Relaxed structures from a DFT study of Ge on Al's site in In3AlAs4 (P-43m)

They can include metastable forms and reference structures, such as a clean host or a free molecule. Learned potentials proposed many of the starting structures, and made any amorphous part.

A periodic cell (Al5As24GeIn18, charge +1), relaxed in r2SCAN+rVV10:
48
Lattice="-5.9727 -5.9727 5.9727 -5.9727 5.9727 5.9727 -5.9727 0 -11.9455" pbc="T T T"
In -8.965 0.047 -8.946
As -7.406 1.447 -7.39
In -8.953 -2.984 -6.006
Al -5.984 0.001 -5.956
In -8.953 2.993 -5.934
As -10.516 -4.543 -4.542
As -7.418 -1.44 -4.54
As -10.512 1.423 -4.541
As -4.545 1.43 -4.533
In -11.971 -2.973 -2.982
In -8.954 0 -2.98
In -3.002 -0.027 -2.996
In -11.903 2.996 -2.985
In -5.973 2.982 -2.98
As -10.508 -1.44 -1.439
As -4.564 -1.421 -1.43
As -13.361 1.442 -1.446
As -7.404 1.429 -1.427
As -10.517 4.556 -1.414
In -8.963 -2.999 -0.001
Al -11.932 0.002 -0.013
Al -5.99 -0.001 0.016
Ge -0.003 0.001 0
In -8.959 2.981 -0.002
As -13.357 -1.422 1.43
As -7.414 -1.444 1.44
As -1.435 -1.422 1.432
As -10.513 1.43 1.428
As -4.559 1.442 1.443
As -7.406 4.556 1.413
In -5.944 -2.977 2.976
In -14.92 -0.028 2.995
In -8.965 -0.001 2.983
In -11.948 2.983 2.977
In -6.015 2.999 2.979
As -7.403 -4.543 4.539
As -10.506 -1.439 4.539
As -4.539 -1.42 4.537
As -13.378 1.433 4.532
As -7.404 1.425 4.538
In -8.966 2.993 5.928
In -8.971 -2.985 5.997
Al -11.94 0.001 5.955
Al -5.974 0.007 5.973
As -7.411 -1.425 7.403
As -10.51 1.443 7.385
In -8.951 0.044 8.944
As -10.51 -1.421 10.51

A periodic cell (Al5As24GeIn18, charge -1), relaxed in r2SCAN+rVV10:
48
Lattice="-5.9727 -5.9727 5.9727 -5.9727 5.9727 5.9727 -5.9727 0 -11.9455" pbc="T T T"
In -8.939 0.028 -8.919
As -10.47 -1.419 -7.364
As -7.365 1.475 -7.404
Al -5.99 -0.007 -5.992
In -8.917 2.973 -5.918
In -9.014 -3.041 -5.844
As -10.656 -4.664 -4.665
As -4.585 1.459 -4.573
As -13.349 -1.419 -4.501
As -7.395 -1.428 -4.533
As -10.512 1.422 -4.529
As -13.391 4.498 -4.45
In -11.819 -3.018 -3.035
In -5.952 -2.97 -2.975
In -14.894 0.03 -2.962
In -8.936 0.012 -2.977
In -3.006 0.077 -3.018
In -11.894 2.983 -2.934
As -16.404 -1.458 -1.429
As -10.502 -1.407 -1.423
As -4.511 -1.428 -1.427
As -13.371 1.469 -1.386
As -7.386 1.457 -1.428
As -10.469 4.579 -1.419
In -8.954 -2.971 0.003
Al -11.954 -0.001 0.005
Al -5.969 -0.015 -0.032
In -8.955 2.994 0.016
As -7.392 -1.413 1.429
As -10.51 1.427 1.437
As -4.517 1.383 1.396
As -7.399 4.538 1.447
As -13.382 -1.384 1.472
In -14.994 0.133 2.937
In -11.936 -2.945 2.992
In -5.924 -2.93 2.99
In -8.936 0.02 3.001
In -5.889 2.96 2.957
As -7.418 -4.443 4.513
As -13.375 1.45 4.542
As -10.503 -1.406 4.562
As -7.384 1.447 4.552
Ge -6.845 5.106 5.113
In -8.953 -2.949 6.016
Al -11.984 -0.015 5.971
Al -5.979 -0.009 5.97
In -8.99 2.94 6.051
As -10.561 1.382 7.432

A periodic cell (Al5As24GeIn18, atomic moments summing to 0.5 μB), relaxed in r2SCAN+rVV10:
48
Lattice="-5.9727 -5.9727 5.9727 -5.9727 5.9727 5.9727 -5.9727 0 -11.9455" pbc="T T T"
As -7.403 1.395 -7.429
In -8.958 -2.984 -5.979
Al -5.972 -0.011 -5.988
In -8.94 2.944 -5.978
As -7.404 -1.429 -4.552
As -10.523 1.415 -4.551
As -4.561 1.43 -4.566
As -10.48 -4.51 -4.49
In -11.967 -2.976 -2.98
In -5.986 -2.991 -2.994
In -8.972 -0.016 -2.996
In -3.013 -0.007 -3.012
In -11.942 2.957 -2.974
In -5.979 2.978 -2.992
As -7.416 1.421 -1.45
As -10.537 -1.42 -1.429
As -4.548 -1.444 -1.443
As -13.386 1.412 -1.423
As -10.515 4.528 -1.435
In -8.977 -2.98 -0.013
Al -11.957 -0.004 0.016
Al -5.985 -0.011 -0.034
In -8.965 2.968 -0.005
As -13.386 -1.446 1.426
As -7.415 -1.422 1.408
As -10.524 1.424 1.434
As -4.549 1.403 1.396
As -7.417 4.531 1.424
In -5.981 2.951 2.949
In -5.981 -2.972 2.955
In -14.916 -0.013 3.001
In -8.967 -0.01 2.98
In -3.009 -0.015 2.971
As -7.459 -4.501 4.487
As -10.543 -1.417 4.534
As -4.558 -1.441 4.54
As -7.41 1.42 4.53
As -4.519 4.467 4.504
As -13.38 1.436 4.552
In -8.992 -2.97 5.96
Al -11.968 0 5.976
Al -5.982 -0.005 5.963
In -8.985 2.954 5.961
Ge -5.98 5.97 5.961
As -7.412 -1.436 7.387
As -10.53 1.407 7.409
As -7.436 4.481 7.425
In -8.962 -0.012 8.957

A periodic cell (Al11As48GeIn36, charge +1), relaxed in r2SCAN+rVV10:
96
Lattice="5.9727 11.9455 5.9727 5.9727 5.9727 -11.9455 -5.9727 11.9455 -5.9727" pbc="T T T"
In 0.035 14.923 -14.922
As 1.431 16.49 -13.361
In -2.977 14.941 -11.952
In 2.977 8.969 -11.911
Al 0.001 11.945 -11.944
In 2.993 14.928 -11.936
Al 0.004 17.919 -11.935
In 2.986 20.899 -11.943
As 4.544 10.531 -10.516
As 1.426 13.374 -10.517
As -1.426 16.492 -10.516
As 4.543 16.496 -10.516
As 1.429 19.348 -10.513
As 4.543 22.458 -10.518
In -0.007 8.968 -8.95
In -2.976 11.983 -8.97
In 2.982 11.956 -8.952
In 0.011 14.943 -8.96
In 5.962 14.928 -8.966
In 2.983 17.92 -8.957
In 5.968 20.901 -8.958
In 2.987 23.888 -8.964
In 2.977 6.01 -8.949
In 5.939 8.969 -8.948
As 4.544 7.403 -7.386
As 1.43 10.519 -7.399
As 7.405 10.508 -7.407
As -1.413 13.376 -7.402
As 4.546 13.376 -7.398
As 1.429 16.496 -7.393
As 7.387 16.491 -7.403
As 4.54 19.348 -7.4
As 1.429 22.464 -7.405
As 7.404 22.454 -7.401
As 4.545 25.323 -7.41
Al 0.003 5.972 -5.973
In 2.986 8.97 -5.962
Al 0.011 11.947 -5.97
Al 5.978 11.944 -5.979
In -2.975 14.942 -6.007
In 2.986 14.933 -5.974
In 8.949 14.922 -6.008
Al -0.006 17.917 -5.968
Al 5.96 17.917 -5.973
In 2.98 20.905 -5.976
In -2.976 8.949 -5.938
As 1.429 7.402 -4.547
As -1.415 10.517 -4.543
As 4.553 10.524 -4.545
As -4.544 13.375 -4.544
As 1.432 13.375 -4.544
As 7.409 13.379 -4.546
As -1.434 16.481 -4.541
As 4.541 16.491 -4.545
As 10.518 16.491 -4.547
As 7.385 19.349 -4.543
As 1.426 19.352 -4.537
As 4.534 22.463 -4.542
In 0.036 2.997 -2.997
In -2.978 5.968 -2.979
In 2.995 5.984 -2.992
In 0.01 8.955 -2.98
In 5.972 8.96 -2.987
In -2.974 11.914 -2.975
In 2.99 11.947 -2.99
In 0.002 14.927 -2.988
In 5.969 14.933 -2.994
In 2.983 17.916 -2.986
In -0.035 20.895 -2.997
As 1.431 4.558 -1.43
As -1.427 7.403 -1.427
As 4.548 7.403 -1.427
As 1.43 10.523 -1.43
As -1.432 13.375 -1.432
As 4.546 13.375 -1.433
As 1.429 16.485 -1.43
As 7.405 16.49 -1.439
As -1.429 19.333 -1.429
As 4.535 19.35 -1.428
As 1.428 22.463 -1.429
Ge 0.001 0.001 0
Al 0.002 5.981 0.001
In 2.98 8.955 -0.011
Al 0 11.942 0
Al 5.973 11.944 -0.013
In 2.988 14.928 -0.005
Al 0 17.903 -0.001
As 1.428 7.405 1.428
As 4.543 10.518 1.414
As 1.431 13.377 1.431
As 7.402 13.376 1.412
As 4.545 16.482 1.43
As 1.428 19.331 1.428
In 2.979 5.968 2.978
In 2.973 11.914 2.972
As 4.543 13.375 4.542

A periodic cell (Al5As24GeIn18, charge +1), relaxed in HSE06:
48
Lattice="-5.9727 -5.9727 5.9727 -5.9727 5.9727 5.9727 -5.9727 0 -11.9455" pbc="T T T"
In -8.965 0.047 -8.946
As -7.406 1.447 -7.39
In -8.953 -2.984 -6.006
Al -5.984 0.001 -5.956
In -8.953 2.993 -5.934
As -10.516 -4.543 -4.542
As -7.418 -1.44 -4.54
As -10.512 1.423 -4.541
As -4.545 1.43 -4.533
In -11.971 -2.973 -2.982
In -8.954 0 -2.98
In -3.002 -0.027 -2.996
In -11.903 2.996 -2.985
In -5.973 2.982 -2.98
As -10.508 -1.44 -1.439
As -4.564 -1.421 -1.43
As -13.361 1.442 -1.446
As -7.404 1.429 -1.427
As -10.517 4.556 -1.414
In -8.963 -2.999 -0.001
Al -11.932 0.002 -0.013
Al -5.99 -0.001 0.016
Ge -0.003 0.001 0
In -8.959 2.981 -0.002
As -13.357 -1.422 1.43
As -7.414 -1.444 1.44
As -1.435 -1.422 1.432
As -10.513 1.43 1.428
As -4.559 1.442 1.443
As -7.406 4.556 1.413
In -5.944 -2.977 2.976
In -14.92 -0.028 2.995
In -8.965 -0.001 2.983
In -11.948 2.983 2.977
In -6.015 2.999 2.979
As -7.403 -4.543 4.539
As -10.506 -1.439 4.539
As -4.539 -1.42 4.537
As -13.378 1.433 4.532
As -7.404 1.425 4.538
In -8.966 2.993 5.928
In -8.971 -2.985 5.997
Al -11.94 0.001 5.955
Al -5.974 0.007 5.973
As -7.411 -1.425 7.403
As -10.51 1.443 7.385
In -8.951 0.044 8.944
As -10.51 -1.421 10.51

A periodic cell (Al5As24GeIn18, net moment 1 μB), relaxed in HSE06:
48
Lattice="-5.9727 -5.9727 5.9727 -5.9727 5.9727 5.9727 -5.9727 0 -11.9455" pbc="T T T"
As -7.403 1.395 -7.429
In -8.958 -2.984 -5.979
Al -5.972 -0.011 -5.988
In -8.94 2.944 -5.978
As -7.404 -1.429 -4.552
As -10.523 1.415 -4.551
As -4.561 1.43 -4.566
As -10.48 -4.51 -4.49
In -11.967 -2.976 -2.98
In -5.986 -2.991 -2.994
In -8.972 -0.016 -2.996
In -3.013 -0.007 -3.012
In -11.942 2.957 -2.974
In -5.979 2.978 -2.992
As -7.416 1.421 -1.45
As -10.537 -1.42 -1.429
As -4.548 -1.444 -1.443
As -13.386 1.412 -1.423
As -10.515 4.528 -1.435
In -8.977 -2.98 -0.013
Al -11.957 -0.004 0.016
Al -5.985 -0.011 -0.034
In -8.965 2.968 -0.005
As -13.386 -1.446 1.426
As -7.415 -1.422 1.408
As -10.524 1.424 1.434
As -4.549 1.403 1.396
As -7.417 4.531 1.424
In -5.981 2.951 2.949
In -5.981 -2.972 2.955
In -14.916 -0.013 3.001
In -8.967 -0.01 2.98
In -3.009 -0.015 2.971
As -7.459 -4.501 4.487
As -10.543 -1.417 4.534
As -4.558 -1.441 4.54
As -7.41 1.42 4.53
As -4.519 4.467 4.504
As -13.38 1.436 4.552
In -8.992 -2.97 5.96
Al -11.968 0 5.976
Al -5.982 -0.005 5.963
In -8.985 2.954 5.961
Ge -5.98 5.97 5.961
As -7.412 -1.436 7.387
As -10.53 1.407 7.409
As -7.436 4.481 7.425
In -8.962 -0.012 8.957

A periodic cell (Al5As24GeIn18, charge -1), relaxed in HSE06:
48
Lattice="-5.9727 -5.9727 5.9727 -5.9727 5.9727 5.9727 -5.9727 0 -11.9455" pbc="T T T"
As -7.422 -1.473 -10.424
In -8.944 0.023 -8.917
As -10.469 -1.432 -7.359
As -7.361 1.477 -7.417
Al -5.979 0.003 -5.998
In -8.916 2.973 -5.929
In -9.017 -3.042 -5.827
As -10.666 -4.673 -4.677
As -4.575 1.464 -4.574
As -13.339 -1.431 -4.501
As -7.386 -1.42 -4.54
As -10.509 1.426 -4.53
In -11.8 -3.024 -3.038
In -5.96 -2.968 -2.972
In -14.889 0.02 -2.964
In -8.94 0.003 -2.979
In -3.004 0.073 -3.016
In -11.905 2.979 -2.935
As -16.407 -1.461 -1.436
As -10.51 -1.401 -1.414
As -4.504 -1.431 -1.431
As -13.384 1.47 -1.38
As -7.394 1.456 -1.431
As -10.467 4.58 -1.435
In -8.952 -2.97 -0.006
Al -11.958 0.008 0.017
Al -5.966 -0.014 -0.036
In -8.957 2.999 0.014
As -7.395 -1.41 1.426
As -10.508 1.436 1.447
As -4.513 1.385 1.394
As -13.395 -1.384 1.475
As -7.399 4.534 1.456
In -14.998 0.149 2.932
In -11.941 -2.949 2.988
In -5.934 -2.93 2.992
In -8.937 0.016 3.005
In -5.891 2.958 2.958
As -7.421 -4.447 4.513
As -13.369 1.441 4.548
As -10.509 -1.409 4.561
As -7.385 1.453 4.552
Ge -6.838 5.113 5.121
In -8.952 -2.948 6.011
Al -11.976 -0.014 5.985
Al -5.977 -0.009 5.969
In -8.988 2.943 6.049
As -10.553 1.387 7.445

A periodic cell (Al5As24GeIn18, charge +1), relaxed in DD-RSH-CAM:
48
Lattice="-5.9727 -5.9727 5.9727 -5.9727 5.9727 5.9727 -5.9727 0 -11.9455" pbc="T T T"
In -8.965 0.047 -8.946
As -7.406 1.447 -7.39
In -8.953 -2.984 -6.006
Al -5.984 0.001 -5.956
In -8.953 2.993 -5.934
As -10.516 -4.543 -4.542
As -7.418 -1.44 -4.54
As -10.512 1.423 -4.541
As -4.545 1.43 -4.533
In -11.971 -2.973 -2.982
In -8.954 0 -2.98
In -3.002 -0.027 -2.996
In -11.903 2.996 -2.985
In -5.973 2.982 -2.98
As -10.508 -1.44 -1.439
As -4.564 -1.421 -1.43
As -13.361 1.442 -1.446
As -7.404 1.429 -1.427
As -10.517 4.556 -1.414
In -8.963 -2.999 -0.001
Al -11.932 0.002 -0.013
Al -5.99 -0.001 0.016
Ge -0.003 0.001 0
In -8.959 2.981 -0.002
As -13.357 -1.422 1.43
As -7.414 -1.444 1.44
As -1.435 -1.422 1.432
As -10.513 1.43 1.428
As -4.559 1.442 1.443
As -7.406 4.556 1.413
In -5.944 -2.977 2.976
In -14.92 -0.028 2.995
In -8.965 -0.001 2.983
In -11.948 2.983 2.977
In -6.015 2.999 2.979
As -7.403 -4.543 4.539
As -10.506 -1.439 4.539
As -4.539 -1.42 4.537
As -13.378 1.433 4.532
As -7.404 1.425 4.538
In -8.966 2.993 5.928
In -8.971 -2.985 5.997
Al -11.94 0.001 5.955
Al -5.974 0.007 5.973
As -7.411 -1.425 7.403
As -10.51 1.443 7.385
In -8.951 0.044 8.944
As -10.51 -1.421 10.51

A periodic cell (Al5As24GeIn18, net moment 1 μB), relaxed in DD-RSH-CAM:
48
Lattice="-5.9727 -5.9727 5.9727 -5.9727 5.9727 5.9727 -5.9727 0 -11.9455" pbc="T T T"
As -7.403 1.395 -7.429
In -8.958 -2.984 -5.979
Al -5.972 -0.011 -5.988
In -8.94 2.944 -5.978
As -7.404 -1.429 -4.552
As -10.523 1.415 -4.551
As -4.561 1.43 -4.566
As -10.48 -4.51 -4.49
In -11.967 -2.976 -2.98
In -5.986 -2.991 -2.994
In -8.972 -0.016 -2.996
In -3.013 -0.007 -3.012
In -11.942 2.957 -2.974
In -5.979 2.978 -2.992
As -7.416 1.421 -1.45
As -10.537 -1.42 -1.429
As -4.548 -1.444 -1.443
As -13.386 1.412 -1.423
As -10.515 4.528 -1.435
In -8.977 -2.98 -0.013
Al -11.957 -0.004 0.016
Al -5.985 -0.011 -0.034
In -8.965 2.968 -0.005
As -13.386 -1.446 1.426
As -7.415 -1.422 1.408
As -10.524 1.424 1.434
As -4.549 1.403 1.396
As -7.417 4.531 1.424
In -5.981 2.951 2.949
In -5.981 -2.972 2.955
In -14.916 -0.013 3.001
In -8.967 -0.01 2.98
In -3.009 -0.015 2.971
As -7.459 -4.501 4.487
As -10.543 -1.417 4.534
As -4.558 -1.441 4.54
As -7.41 1.42 4.53
As -4.519 4.467 4.504
As -13.38 1.436 4.552
In -8.992 -2.97 5.96
Al -11.968 0 5.976
Al -5.982 -0.005 5.963
In -8.985 2.954 5.961
Ge -5.98 5.97 5.961
As -7.412 -1.436 7.387
As -10.53 1.407 7.409
As -7.436 4.481 7.425
In -8.962 -0.012 8.957

A periodic cell (Al5As24GeIn18, charge -1), relaxed in DD-RSH-CAM:
48
Lattice="-5.9727 -5.9727 5.9727 -5.9727 5.9727 5.9727 -5.9727 0 -11.9455" pbc="T T T"
As -7.414 -1.465 -10.424
In -8.943 0.026 -8.916
As -10.467 -1.431 -7.354
As -7.356 1.479 -7.416
Al -5.98 0.003 -6
In -8.915 2.972 -5.925
In -9.025 -3.05 -5.82
As -10.69 -4.696 -4.701
As -4.578 1.461 -4.578
As -13.334 -1.43 -4.499
As -7.385 -1.419 -4.546
As -10.514 1.422 -4.534
In -11.793 -3.031 -3.045
In -5.961 -2.967 -2.972
In -14.888 0.023 -2.963
In -8.94 0.002 -2.979
In -3.002 0.075 -3.014
In -11.901 2.979 -2.934
As -16.406 -1.453 -1.426
As -10.515 -1.399 -1.413
As -4.504 -1.428 -1.428
As -13.383 1.472 -1.374
As -7.391 1.454 -1.429
As -10.466 4.586 -1.434
In -8.952 -2.97 -0.007
Al -11.96 0.009 0.017
Al -5.967 -0.016 -0.038
In -8.958 2.999 0.014
As -7.392 -1.409 1.424
As -10.511 1.432 1.445
As -4.517 1.38 1.391
As -13.395 -1.377 1.475
As -7.396 4.536 1.456
In -15.006 0.157 2.924
In -11.94 -2.948 2.987
In -5.929 -2.928 2.992
In -8.936 0.015 3.006
In -5.888 2.96 2.961
As -7.413 -4.446 4.52
As -13.369 1.437 4.548
As -10.51 -1.407 4.565
As -7.381 1.452 4.555
Ge -6.837 5.114 5.122
In -8.952 -2.947 6.015
Al -11.978 -0.015 5.984
Al -5.978 -0.012 5.968
In -8.986 2.945 6.052
As -10.556 1.383 7.442
